Relaxed structures from a DFT study of these cases:
- an O vacancy with added H and F near the interface of amorphous HfO2 on amorphous InGa3Zn2O8
- an O vacancy near the interface of amorphous HfO2 on amorphous InGa3Zn2O8

They can include metastable forms and reference structures, such as a clean host or a free molecule. Learned potentials proposed many of the starting structures, and made any amorphous part.

A periodic cell (FGa30HHf40In10O159Zn20, charge +2), relaxed in r2SCAN:
261
Lattice="11 0 0 0 11 0 0 0 25.96" pbc="T T T"
Ga 0.89 4.829 0.21
O 0.658 1.326 0.372
Ga 1.818 9.365 0.564
O 4.53 5.733 0.744
O 4.286 10.993 0.655
O 10.301 5.827 0.939
O 0.505 8.094 0.86
O 3.453 8.463 0.91
Zn 4.792 1.883 1.01
In 9.755 2.452 1.095
O 7.729 9.967 1.303
Zn 7.311 0.855 1.716
O 1.847 5.521 1.685
O 7.181 5.866 1.713
Zn 7.086 7.981 1.779
In 9.811 9.806 1.823
O 1.063 10.383 1.95
Ga 1.416 1.305 2.131
O 6.242 2.631 2.143
Zn 5.716 4.58 2.099
Ga 4.5 9.785 2.098
O 3.169 2.035 2.18
Ga 0.52 6.784 2.281
O 9.022 7.776 2.341
O 0.599 3.053 2.355
O 9.347 0.869 2.457
Ga 8.89 5.634 2.546
In 3.472 6.776 2.473
O 8.913 3.743 2.556
Zn 2.645 3.843 2.716
O 5.228 8.09 2.858
O 5.774 0.067 2.958
O 1.72 7.876 3.159
O 4.237 4.916 3.394
O 3.356 10.178 3.499
Zn 7.567 2.88 3.634
O 10.586 5.817 3.561
Zn 4.062 1.021 3.714
Ga 1.512 9.682 3.739
Ga 0.142 4.078 3.86
O 10.286 9.659 3.982
O 1.156 0.786 4.061
O 8.167 6.068 4.306
In 10.059 0.808 4.494
In 9.032 7.978 4.493
Ga 6.728 10.672 4.462
O 1.872 4.266 4.566
Ga 5.42 7.918 4.718
O 7.075 8.912 4.707
O 7.985 1.015 4.912
O 3.436 6.916 4.886
O 10.213 2.983 5.011
O 6.609 3.571 5.114
O 3.663 2.042 5.232
Ga 3.427 5.072 5.166
Ga 7.173 5.224 5.548
O 1.58 9.346 5.597
O 5.847 6.463 5.718
O 5.813 0.286 5.942
In 1.865 1.368 5.978
Zn 5.032 2.957 6.147
Ga 2.712 8.048 6.118
O 4.524 8.732 6.346
O 9.678 7.955 6.469
O 10.765 0.375 6.552
Ga 7.376 1.19 6.729
Zn 10.963 9.369 6.664
Ga 10.367 3.457 6.775
O 4.025 4.561 6.855
Ga 4.671 10.442 7.08
O 0.992 2.736 7.289
O 10.431 5.199 7.29
O 7.839 5.256 7.297
O 2.969 0.109 7.357
Zn 5.589 7.258 7.415
O 9.001 2.38 7.536
O 6.222 2.365 7.582
Ga 9.02 6.684 7.62
O 1.956 7.468 7.696
O 8.217 10.822 7.746
Ga 9.831 0.693 8.16
Zn 0.857 5.918 8.216
O 7.321 7.715 8.227
O 5.673 10.489 8.616
In 7.597 3.658 8.659
O 0.309 9.864 8.669
Ga 4.15 4.718 8.769
Ga 7.334 9.495 8.804
Ga 2.11 10.413 8.833
O 4.458 6.702 8.891
Zn 1.732 2.716 8.98
Zn 5.355 1.596 9.2
O 3.698 2.947 9.21
O 10.094 6.958 9.222
Ga 2.751 7.453 9.432
O 3.347 9.24 9.533
O 5.929 4.668 9.624
O 2.273 5.536 9.588
O 1.876 0.845 9.933
O 9.826 1.089 9.993
Ga 10.611 8.716 9.989
O 7.078 2.117 10.081
O 8.825 9.417 10.101
In 6.195 6.683 10.222
O 8.76 4.226 10.44
O 6.252 8.864 10.455
O 1.243 7.861 10.623
Ga 4.723 9.965 10.643
O 1.033 3.263 10.689
Ga 9.419 5.946 10.675
O 4.718 0.782 10.825
Zn 0.406 0.409 11.03
Ga 8.231 1.014 10.977
O 8.027 6.943 11.215
In 3.174 2.063 11.256
Ga 1.719 4.923 11.343
Zn 7.12 3.515 11.547
Ga 7.775 8.907 11.601
O 10.811 5.391 11.734
In 10.221 3.139 11.842
O 3.331 4.073 11.824
O 10.955 9.601 11.848
O 4.96 6.636 11.928
O 7.492 10.791 12.123
O 4.277 9.421 12.348
O 8.334 2.182 12.486
Ga 1.028 8.095 12.509
Ga 4.632 5.016 12.619
O 10.877 1.276 12.659
O 1.932 6.337 12.853
O 2.594 1.077 12.986
O 6.079 3.969 13.03
Zn 5.457 8.12 13.134
O 0.858 3.717 13.347
O 7.333 8.438 13.301
Zn 10.288 10.563 13.38
O 10.47 7.471 13.524
Zn 3.25 10.347 13.58
F 9.342 4.402 13.823
Hf 0.137 5.56 13.88
Hf 7.187 0.758 14.017
O 1.984 8.642 14.088
Hf 1.25 1.944 14.2
Zn 8.857 8.122 14.321
O 4.233 5.2 14.484
O 8.78 10.581 14.594
Hf 3.091 6.92 14.71
O 5.442 1.855 14.803
O 4.856 7.895 14.969
Hf 5.648 3.875 15.116
O 0.43 10.964 15.102
O 6.129 10.462 15.238
O 10.548 2.362 15.314
O 1.526 5.714 15.338
O 8.051 1.994 15.4
O 3.12 10.615 15.497
O 2.483 2.625 15.604
O 7.286 4.851 15.679
O 9.996 5.753 15.802
H 9.263 6.407 15.833
Hf 9.095 3.759 15.953
Hf 9.676 0.748 16.053
O 8.106 7.806 16.071
Hf 1.46 9.496 16.177
Hf 4.698 0.584 16.289
Hf 6.199 8.681 16.366
O 2.627 7.647 16.597
O 10.961 8.026 16.716
O 5.33 3.899 17.116
O 0.122 3.968 17.127
Hf 0.795 6.21 17.181
Hf 1.985 3.064 17.418
O 10.153 10.313 17.453
O 5.528 7.132 17.565
O 4.838 9.716 17.552
O 6.092 1.126 17.667
O 9.517 1.819 17.815
O 8.493 4.194 17.779
Hf 6.845 5.509 17.821
Hf 9.141 8.432 17.809
O 3.586 1.744 17.888
O 7.46 9.589 17.897
O 2.166 9.987 17.92
O 2.334 4.965 18.038
Hf 3.673 8.07 18.414
O 1.069 1.609 18.518
O 8.255 6.762 18.659
Hf 5.348 2.744 18.848
Hf 10.139 3.6 18.949
O 10.795 5.707 18.928
O 1.682 7.49 19.011
Hf 10.258 0.417 19.168
Hf 6.613 10.967 19.301
Hf 2.777 0.39 19.353
O 6.183 4.658 19.477
O 10.159 8.359 19.568
O 3.891 6.458 19.704
O 7.037 2.04 19.831
O 4.745 0.889 19.99
Hf 1.849 5.622 19.995
O 3.455 9.402 20.035
O 8.541 10.757 20.081
O 0.912 3.8 20.21
O 0.865 10.71 20.203
O 8.957 4.471 20.324
O 9.995 2.032 20.423
O 4.227 3.407 20.436
Hf 9.487 6.451 20.485
Hf 0.946 8.723 20.579
O 6.258 9.753 20.939
O 2.444 1.536 21.098
Hf 4.787 5.303 21.214
Hf 7.624 3.27 21.318
O 0.444 6.715 21.302
O 8.103 7.664 21.322
Hf 0.65 2.235 21.539
O 2.721 5.565 21.792
Hf 8.208 9.608 21.82
Hf 4.463 9.024 21.873
Hf 4.258 1.992 22.038
O 6.676 4.906 22.017
O 5.348 7.165 22.024
O 10.365 9.399 21.965
O 2.353 8.401 22.095
O 6.264 2.13 22.507
O 9.166 5.724 22.514
O 4.292 10.942 22.52
O 8.749 2.789 22.916
O 4.293 3.958 22.918
Hf 7.273 6.688 22.988
O 0.537 3.463 23.089
Hf 1.687 6.751 23.124
O 0.494 0.918 23.215
O 7.221 8.731 23.463
O 8.757 10.74 23.48
Hf 9.717 4.336 23.85
Hf 10.751 10.134 23.784
O 3.209 1.695 24.001
O 0.423 8.192 24.004
O 4.293 8.899 24.013
Hf 7.126 2.205 24.424
O 3.14 6.346 24.43
O 0.342 5.768 24.507
O 5.824 5.961 24.483
Hf 3.96 10.837 24.562
O 6.107 0.304 24.687
Hf 1.314 2.168 24.676
Hf 4.183 4.477 24.814
O 8.47 6.668 24.772
O 1.928 10.293 24.947
O 8.068 3.952 25.022
Hf 7.544 9.958 25.142
O 5.457 2.992 25.413
Hf 10.228 7.337 25.404
Hf 4.663 7.452 25.39
O 10.708 3.478 25.509
O 2.362 3.81 25.479
O 9.653 9.417 25.5
Zn 7.254 5.487 25.821
O 8.24 1.293 25.876
O 6.304 8.411 25.956

A periodic cell (FGa30HHf40In10O159Zn20, charge +2), relaxed in HSE06:
261
Lattice="11 0 0 0 11 0 0 0 25.96" pbc="T T T"
O 6.308 8.4 0.003
Ga 0.875 4.865 0.19
O 0.63 1.339 0.381
Ga 1.817 9.365 0.56
O 4.517 5.761 0.715
O 4.292 10.995 0.651
O 0.575 8.033 0.801
O 10.282 5.853 0.939
O 3.461 8.476 0.902
Zn 4.758 1.898 0.999
In 9.741 2.449 1.105
O 7.714 9.966 1.321
Zn 7.287 0.857 1.725
O 1.836 5.508 1.679
O 7.187 5.877 1.719
Zn 7.086 7.978 1.794
In 9.779 9.826 1.855
O 1.016 10.363 1.941
Ga 1.393 1.293 2.136
O 6.217 2.627 2.144
Zn 5.714 4.589 2.089
Ga 4.499 9.785 2.092
O 3.143 2.027 2.183
Ga 0.513 6.776 2.268
O 0.584 3.024 2.394
In 3.465 6.777 2.443
O 9.047 7.795 2.353
O 9.335 0.874 2.48
O 8.897 3.736 2.547
Ga 8.901 5.621 2.542
Zn 2.622 3.844 2.7
O 5.216 8.086 2.858
O 5.769 0.056 2.989
O 1.716 7.86 3.147
O 4.229 4.922 3.363
O 10.597 5.79 3.547
O 3.33 10.177 3.461
Zn 7.551 2.886 3.62
Zn 4.04 1.014 3.702
Ga 1.503 9.665 3.728
Ga 0.164 4.068 3.886
O 10.281 9.654 4.002
O 1.159 0.754 4.077
O 8.193 6.057 4.309
In 10.075 0.799 4.51
In 9.041 7.966 4.503
Ga 6.737 10.652 4.476
O 1.897 4.271 4.57
Ga 5.439 7.878 4.705
O 7.085 8.887 4.685
O 3.473 6.907 4.876
O 8.015 0.962 4.953
O 10.243 2.961 5.032
O 6.62 3.566 5.111
Ga 3.46 5.063 5.147
O 3.685 1.962 5.277
Ga 7.215 5.203 5.559
O 1.601 9.319 5.585
O 5.892 6.443 5.718
O 5.864 0.238 5.988
In 1.896 1.271 6.004
Ga 2.755 8.044 6.1
Zn 5.072 2.904 6.155
O 4.563 8.703 6.338
O 9.708 7.911 6.471
O 10.795 0.337 6.577
Zn 10.995 9.334 6.674
Ga 7.429 1.117 6.763
Ga 10.429 3.404 6.794
O 4.076 4.532 6.826
Ga 4.724 10.388 7.112
O 1.042 2.661 7.308
O 7.915 5.2 7.295
O 10.506 5.152 7.276
O 3.017 0.03 7.383
Zn 5.643 7.251 7.407
O 6.298 2.323 7.594
O 9.073 2.342 7.58
Ga 9.098 6.617 7.622
O 2.044 7.443 7.688
O 8.276 10.787 7.809
Ga 9.89 0.665 8.195
Zn 0.928 5.915 8.171
O 7.375 7.653 8.252
O 5.741 10.389 8.635
In 7.671 3.61 8.681
Ga 4.232 4.682 8.73
O 0.397 9.785 8.674
O 4.535 6.664 8.893
Ga 7.423 9.426 8.851
Ga 2.179 10.351 8.873
Zn 1.78 2.638 9.001
Zn 5.461 1.548 9.205
O 3.759 2.92 9.196
O 10.179 6.877 9.227
Ga 2.837 7.414 9.42
O 2.35 5.484 9.537
O 6.005 4.639 9.585
O 3.423 9.193 9.584
O 1.929 0.783 9.959
O 9.918 1.02 10.035
Ga 10.696 8.647 9.989
O 7.166 2.065 10.12
O 8.921 9.326 10.11
In 6.309 6.65 10.185
O 8.862 4.142 10.455
O 6.401 8.835 10.508
O 1.332 7.791 10.619
Ga 4.843 9.911 10.649
Ga 9.536 5.846 10.686
O 4.799 0.731 10.796
O 1.151 3.168 10.764
Ga 8.32 0.958 11
Zn 0.484 0.331 11.102
In 3.278 2.045 11.201
O 8.135 6.846 11.185
Ga 1.821 4.894 11.259
Zn 7.253 3.503 11.586
O 10.957 5.26 11.713
Ga 7.945 8.797 11.657
O 3.391 4.042 11.831
O 10.998 9.531 11.828
O 5.099 6.613 11.897
In 10.356 3.044 11.95
O 7.757 10.713 12.226
O 4.493 9.38 12.373
O 8.43 2.138 12.504
Ga 1.087 8.042 12.495
Ga 4.712 5.007 12.559
O 10.953 1.145 12.788
O 2.032 6.279 12.848
O 2.764 1.009 12.881
O 6.13 3.95 13.021
Zn 5.678 8.062 13.135
O 10.571 7.378 13.417
O 7.587 8.273 13.362
Zn 10.141 10.351 13.389
O 0.732 3.475 13.637
Zn 3.421 10.284 13.558
F 9.307 4.492 13.665
Hf 0.256 5.475 13.853
O 2.1 8.641 14.033
Hf 7.397 0.859 14.059
Hf 1.423 1.572 14.213
O 4.231 5.192 14.405
Zn 8.925 7.482 14.5
Hf 3.142 6.933 14.681
O 8.793 10.7 14.787
O 5.722 1.923 14.894
H 2.799 3.793 14.921
O 4.913 7.868 14.923
O 0.338 10.695 14.962
Hf 5.64 3.927 15.116
O 6.112 10.494 15.163
O 2.95 0.003 15.346
O 8.547 2.205 15.288
O 2.834 2.919 15.34
O 1.642 5.664 15.338
O 7.217 5.031 15.618
O 10.075 5.868 15.563
Hf 9.023 4.127 15.883
O 0.561 1.854 16.049
Hf 1.472 9.456 16.133
Hf 9.86 0.813 16.168
O 8.008 7.856 16.16
Hf 4.733 0.582 16.265
Hf 6.18 8.747 16.327
O 2.631 7.705 16.544
O 10.938 8.099 16.715
O 10.912 4.041 17.014
O 5.351 3.98 17.099
Hf 0.63 6.183 17.057
Hf 1.797 2.979 17.246
O 4.707 9.784 17.361
O 5.456 7.228 17.577
O 10.029 10.371 17.555
O 6.028 1.183 17.684
O 8.396 4.28 17.723
O 3.483 1.811 17.777
Hf 6.768 5.619 17.849
Hf 9.052 8.494 17.813
O 2.1 10.122 17.838
O 9.501 1.835 17.926
O 2.112 4.859 17.993
O 7.34 9.63 17.97
Hf 3.622 8.099 18.395
O 1.04 1.803 18.711
O 8.177 6.828 18.707
Hf 5.269 2.821 18.827
Hf 10.059 3.641 18.936
O 10.714 5.761 18.869
O 1.641 7.557 18.994
Hf 2.7 0.483 19.324
Hf 10.171 0.461 19.287
Hf 6.558 0.051 19.354
O 6.057 4.752 19.457
O 3.802 6.443 19.624
O 10.085 8.396 19.577
O 6.948 2.12 19.844
O 4.664 0.949 19.948
Hf 1.769 5.665 19.919
O 3.484 9.451 19.966
O 8.827 4.503 20.237
O 0.849 10.722 20.165
O 8.46 10.827 20.154
O 0.717 3.945 20.315
O 4.174 3.435 20.431
O 9.908 2.091 20.503
Hf 9.429 6.468 20.456
Hf 0.868 8.74 20.561
O 6.222 9.82 20.985
O 2.387 1.595 21.128
Hf 4.716 5.337 21.18
O 0.385 6.763 21.277
O 8.081 7.691 21.343
Hf 7.601 3.297 21.357
Hf 0.605 2.342 21.553
O 2.654 5.603 21.731
Hf 4.411 9.066 21.846
Hf 8.163 9.626 21.86
Hf 4.205 2.032 22.039
O 6.604 4.922 21.996
O 5.307 7.202 21.977
O 2.321 8.43 22.048
O 10.319 9.479 21.954
O 9.099 5.664 22.439
O 6.22 2.163 22.523
O 4.232 10.977 22.51
O 4.227 3.993 22.901
O 8.682 2.835 22.984
Hf 7.241 6.68 22.955
O 0.474 3.5 23.146
Hf 1.66 6.777 23.083
O 0.455 0.958 23.23
O 7.247 8.707 23.509
O 8.727 10.752 23.518
Hf 10.723 10.172 23.784
Hf 9.642 4.411 23.917
O 3.172 1.72 24.016
O 0.371 8.216 23.958
O 4.285 8.931 23.993
Hf 7.096 2.215 24.441
O 3.126 6.38 24.391
O 0.332 5.803 24.501
O 5.811 5.988 24.465
Hf 3.936 10.865 24.553
O 6.085 0.309 24.68
Hf 1.272 2.203 24.682
O 8.531 6.528 24.702
Hf 4.148 4.506 24.797
O 1.92 10.298 24.954
O 8.03 3.931 25.104
Hf 7.525 9.976 25.167
O 5.41 3.015 25.408
Hf 10.222 7.368 25.395
Hf 4.652 7.481 25.361
O 10.682 3.508 25.543
O 2.338 3.841 25.47
O 9.641 9.413 25.525
Zn 7.222 5.512 25.819
O 8.207 1.283 25.896

A periodic cell (FGa30HHf40In10O159Zn20, charge +2), relaxed in HSE06:
261
Lattice="11 0 0 0 11 0 0 0 25.96" pbc="T T T"
Ga 0.868 4.861 0.168
O 0.634 1.339 0.382
Ga 1.809 9.369 0.555
O 4.302 10.985 0.649
O 4.514 5.758 0.706
O 0.52 8.078 0.826
O 10.283 5.855 0.923
O 3.446 8.467 0.893
Zn 4.765 1.89 0.981
In 9.756 2.43 1.098
O 7.728 9.957 1.299
Zn 7.298 0.841 1.715
O 1.833 5.508 1.655
O 7.187 5.865 1.703
Zn 7.084 7.971 1.773
In 9.79 9.804 1.845
O 1.031 10.368 1.946
Ga 1.405 1.285 2.137
O 6.219 2.618 2.126
Zn 5.709 4.583 2.059
Ga 4.505 9.771 2.084
O 3.154 2.02 2.175
Ga 0.517 6.772 2.256
O 0.594 3.014 2.396
In 3.468 6.763 2.432
O 9.033 7.78 2.35
O 9.341 0.857 2.479
O 8.912 3.733 2.523
Ga 8.907 5.619 2.52
Zn 2.619 3.839 2.684
O 5.216 8.071 2.849
O 5.789 0.041 2.99
O 1.729 7.846 3.137
O 4.233 4.907 3.349
O 10.606 5.783 3.534
O 3.344 10.164 3.46
Zn 7.554 2.905 3.579
Zn 4.059 1.004 3.682
Ga 1.518 9.648 3.724
Ga 0.169 4.061 3.885
O 10.294 9.63 3.999
O 1.171 0.738 4.081
O 8.205 6.033 4.295
In 10.091 0.784 4.508
In 9.046 7.943 4.496
Ga 6.752 10.624 4.477
O 1.907 4.256 4.562
Ga 5.441 7.85 4.695
O 7.088 8.855 4.68
O 3.478 6.882 4.877
O 8.049 0.899 4.984
O 10.245 2.951 5.027
O 6.64 3.541 5.091
Ga 3.476 5.036 5.139
O 3.714 1.92 5.277
Ga 7.229 5.178 5.543
O 1.611 9.29 5.583
O 5.901 6.412 5.704
O 5.9 0.184 6.011
In 1.921 1.23 5.998
Zn 5.106 2.864 6.136
Ga 2.759 8.012 6.107
O 4.572 8.664 6.342
O 9.718 7.881 6.467
O 10.818 0.323 6.592
Zn 10.989 9.322 6.648
Ga 7.475 1.049 6.786
Ga 10.462 3.367 6.792
O 4.108 4.495 6.812
Ga 4.739 10.345 7.113
O 1.093 2.655 7.278
O 10.527 5.116 7.285
O 7.932 5.167 7.277
Zn 5.662 7.217 7.394
O 3.032 10.984 7.379
O 6.335 2.281 7.57
O 9.134 2.296 7.612
Ga 9.127 6.574 7.614
O 2.053 7.418 7.703
O 8.322 10.759 7.88
Zn 0.938 5.886 8.198
O 7.395 7.612 8.248
Ga 9.959 0.621 8.263
In 7.7 3.563 8.643
O 5.749 10.343 8.647
Ga 4.279 4.64 8.714
O 0.376 9.785 8.668
O 4.555 6.61 8.879
Ga 7.449 9.377 8.866
Ga 2.177 10.305 8.861
Zn 1.843 2.601 8.961
Zn 5.474 1.514 9.185
O 3.808 2.88 9.174
O 10.195 6.838 9.234
Ga 2.854 7.37 9.431
O 6.047 4.587 9.588
O 2.353 5.469 9.574
O 3.423 9.152 9.593
O 1.94 0.758 9.913
Ga 10.707 8.646 9.996
O 9.972 1.028 10.132
O 7.197 1.99 10.072
O 8.947 9.283 10.138
In 6.339 6.61 10.167
O 8.882 4.085 10.409
O 6.442 8.788 10.495
O 1.309 7.787 10.622
Ga 4.88 9.875 10.62
O 1.217 3.119 10.733
Ga 9.564 5.792 10.682
O 4.84 0.702 10.805
Ga 8.304 0.861 10.997
In 3.297 1.983 11.195
O 8.157 6.778 11.189
Zn 0.713 0.323 11.307
Ga 1.859 4.83 11.296
Zn 7.2 3.415 11.526
In 10.31 2.901 11.686
O 10.928 5.09 11.739
Ga 7.965 8.727 11.681
O 3.472 3.975 11.79
O 5.096 6.6 11.854
O 0.025 9.555 11.889
O 7.79 10.619 12.236
O 4.571 9.332 12.341
O 8.343 2.067 12.481
Ga 4.751 4.994 12.526
Ga 1.053 8.001 12.491
O 2.591 0.747 12.697
O 2.028 6.202 12.806
O 10.966 1.284 12.874
O 6.2 3.999 13.002
Zn 5.697 7.995 13.15
O 10.554 7.264 13.364
O 7.6 8.178 13.376
Zn 10.098 10.457 13.361
Zn 3.411 10.109 13.509
O 1.394 3.512 13.635
H 2.286 3.816 13.85
F 9.76 3.964 13.798
Hf 0.252 5.426 13.847
O 2.066 8.549 14.004
Hf 7.326 0.838 14.06
Hf 1.599 1.375 14.338
O 4.221 5.166 14.36
Zn 8.881 7.375 14.559
Hf 3.133 6.89 14.684
O 5.654 1.957 14.807
O 8.764 10.691 14.768
O 4.875 7.872 14.919
O 0.343 10.692 14.996
Hf 5.649 3.942 15.088
O 6.004 10.56 15.155
O 8.388 2.155 15.328
O 1.599 5.664 15.339
O 2.92 10.8 15.278
O 2.996 2.38 15.523
O 9.989 5.818 15.488
O 7.263 5.003 15.584
O 0.377 2.054 15.842
Hf 9.019 4.033 15.943
Hf 9.823 0.828 16.117
Hf 4.561 0.782 16.203
O 7.92 7.858 16.183
Hf 1.414 9.388 16.162
Hf 6.1 8.846 16.341
O 2.607 7.68 16.542
O 10.869 8.047 16.694
O 10.897 4.092 17.036
O 5.349 4.001 17.067
Hf 0.604 6.154 17.071
Hf 1.79 2.954 17.151
O 4.634 9.82 17.401
O 10.01 10.372 17.505
O 5.936 1.204 17.633
O 5.424 7.261 17.577
O 8.38 4.296 17.76
Hf 6.761 5.658 17.822
Hf 9.002 8.506 17.798
O 2.028 10.128 17.826
O 3.457 1.857 17.917
O 9.472 1.862 17.873
O 7.307 9.671 17.941
O 2.111 4.835 17.965
Hf 3.608 8.113 18.379
O 0.992 1.768 18.585
O 8.167 6.841 18.712
Hf 5.244 2.85 18.81
Hf 10.068 3.646 18.949
O 10.712 5.755 18.896
O 1.619 7.541 18.964
Hf 10.149 0.465 19.23
Hf 6.511 0.074 19.313
Hf 2.686 0.482 19.334
O 6.039 4.791 19.43
O 3.784 6.456 19.626
O 10.079 8.41 19.55
O 6.93 2.138 19.8
Hf 1.77 5.65 19.903
O 4.66 0.95 19.979
O 3.402 9.461 19.97
O 8.433 10.837 20.113
O 0.807 10.752 20.167
O 0.734 3.911 20.303
O 8.847 4.51 20.27
O 4.182 3.45 20.438
O 9.903 2.083 20.464
Hf 9.425 6.486 20.462
Hf 0.87 8.75 20.529
O 6.192 9.816 20.938
O 2.373 1.604 21.102
Hf 4.711 5.353 21.171
Hf 7.576 3.302 21.329
O 0.386 6.774 21.262
O 8.06 7.701 21.328
Hf 0.582 2.31 21.547
O 2.644 5.599 21.723
Hf 4.392 9.072 21.834
Hf 8.136 9.641 21.821
O 10.297 9.463 21.936
Hf 4.203 2.033 22.022
O 6.606 4.936 21.979
O 5.29 7.212 21.974
O 2.305 8.436 22.043
O 6.215 2.163 22.508
O 9.102 5.707 22.464
O 4.224 10.978 22.506
O 8.686 2.831 22.939
O 4.228 3.994 22.894
Hf 7.229 6.699 22.953
O 0.472 3.484 23.131
Hf 1.652 6.783 23.066
O 0.448 0.946 23.223
O 7.203 8.733 23.475
O 8.706 10.758 23.487
Hf 10.698 10.162 23.756
Hf 9.654 4.389 23.878
O 3.169 1.719 24.006
O 0.376 8.22 23.959
O 4.269 8.932 23.981
Hf 7.096 2.219 24.424
O 3.111 6.377 24.385
O 0.318 5.8 24.483
O 5.796 5.992 24.452
Hf 3.934 10.865 24.548
O 6.085 0.319 24.676
Hf 1.273 2.19 24.675
O 8.488 6.613 24.719
Hf 4.143 4.504 24.783
O 8.023 3.956 25.045
O 1.926 10.31 24.957
Hf 7.516 9.969 25.142
Hf 4.636 7.482 25.348
O 5.413 3.018 25.397
Hf 10.213 7.369 25.381
O 10.675 3.502 25.528
O 2.331 3.835 25.456
O 9.627 9.419 25.489
Zn 7.22 5.521 25.798
O 8.211 1.305 25.887
O 6.285 8.412 25.955
